Relaxed surfaces of Hg5In2S8 (I-4m2)

Miller indices refer to the conventional cell with roughly a = 8.1 Å, c = 11.5 Å. A slab's termination, or an adsorbate's site, needn't be the most stable one. Unless it was free, the lattice is the bulk crystal's, which may come from another functional.

A (001) slab (10 Hg, 4 In and 16 S atoms), relaxed in r2SCAN+rVV10 with the first 15 atoms held:
30
Lattice="8.1586 0 0 0 8.1586 0 0 0 27.2707" pbc="T T F"
Hg 1.822 2.257 11.518
Hg 6.337 2.257 11.518
Hg 1.822 5.901 11.518
Hg 6.337 5.901 11.518
S 4.079 2.016 12.873
S 4.079 6.143 12.873
S 0 1.917 13.188
S 0 6.242 13.188
In 4.079 0 14.341
In 0 4.079 14.398
Hg 4.079 4.079 14.369
S 1.917 0 15.551
S 6.242 0 15.551
S 2.016 4.079 15.866
S 6.143 4.079 15.866
S 0 2.006 7.358
S 0 6.153 7.358
In 0 4.079 8.616
Hg 0 0 8.805
S 2.18 4.079 9.927
S 5.979 4.079 9.927
S 2.05 0 10.291
S 6.109 0 10.291
Hg 2.523 1.842 17.062
Hg 5.635 1.842 17.062
Hg 2.523 6.316 17.062
Hg 5.635 6.316 17.062
S 4.079 2.17 18.93
S 4.079 5.989 18.93
In 4.079 0 20.571

A (100) slab (15 Hg, 6 In and 24 S atoms), relaxed in r2SCAN+rVV10:
45
Lattice="8.1586 0 0 0 11.4056 0 0 0 26.8234" pbc="T T F"
S 4.079 1.523 7.026
S 0 1.317 7.277
Hg 2.032 2.602 7.895
Hg 6.126 2.602 7.895
Hg 4.079 11.129 8.788
S 1.963 9.826 9.12
S 6.195 9.826 9.12
S 2.202 4.58 9.383
S 5.957 4.58 9.383
In 0 11.315 9.354
In 0 5.408 9.86
S 4.079 7.028 11.249
S 4.079 1.331 11.254
Hg 2.001 2.78 11.338
Hg 6.157 2.78 11.338
S 0 7.333 11.331
S 0 1.274 11.448
Hg 2.317 8.83 11.421
Hg 5.842 8.83 11.421
In 4.079 0.067 13.412
S 2.072 4.347 13.412
S 6.087 4.347 13.412
Hg 0 5.927 13.412
In 4.079 5.891 13.412
S 1.914 10.279 13.412
S 6.245 10.279 13.412
S 0 1.274 15.376
Hg 2.317 8.83 15.402
Hg 5.842 8.83 15.402
Hg 2.001 2.78 15.485
Hg 6.157 2.78 15.485
S 0 7.333 15.492
S 4.079 1.331 15.57
S 4.079 7.028 15.574
In 0 5.408 16.964
S 2.202 4.58 17.44
S 5.957 4.58 17.44
In 0 11.315 17.469
S 1.963 9.826 17.704
S 6.195 9.826 17.704
Hg 4.079 11.129 18.036
Hg 2.032 2.602 18.928
Hg 6.126 2.602 18.928
S 0 1.317 19.547
S 4.079 1.523 19.798

A (112) slab (15 Hg, 6 In and 24 S atoms), relaxed in r2SCAN+rVV10 with the first 23 atoms held:
45
Lattice="8.1119 0 0 0 11.538 0 0 0 26.9761" pbc="T T F"
S 4.236 4.414 11.226
Hg 1.879 8.654 11.244
In 6.174 2.885 11.44
S 0.108 4.31 11.398
In 6.134 8.654 11.48
S 4.088 10.079 11.522
Hg 2.317 2.885 11.677
S 8.072 10.183 11.695
S 6.411 1.355 13.376
S 2.183 7.228 13.449
Hg 4.15 0.308 13.488
Hg 4.15 5.461 13.488
Hg 0.094 5.769 13.488
S 6.116 7.228 13.527
S 1.888 1.355 13.601
Hg 5.982 2.885 15.299
S 0.227 10.183 15.281
In 2.125 2.885 15.536
In 2.165 8.654 15.496
S 4.211 10.079 15.454
S 0.079 4.31 15.578
Hg 6.42 8.654 15.733
S 4.063 4.414 15.75
S 4.151 10.237 7.299
S 0.188 10.255 7.329
In 2.166 9.081 7.978
Hg 6.26 9.122 8.009
S 6.215 1.663 9.298
S 2.354 7.021 9.293
S 2.105 1.704 9.372
Hg 4.125 0.309 9.52
S 5.905 7.137 9.506
Hg 0.061 6.28 9.738
Hg 0.16 0.268 9.756
Hg 0.027 0.268 17.22
Hg 0.127 6.28 17.238
Hg 4.174 0.309 17.456
S 2.394 7.137 17.47
S 6.194 1.704 17.604
S 2.084 1.663 17.678
S 5.945 7.021 17.683
Hg 2.039 9.122 18.968
In 6.133 9.081 18.998
S 8.111 10.255 19.647
S 4.149 10.237 19.678
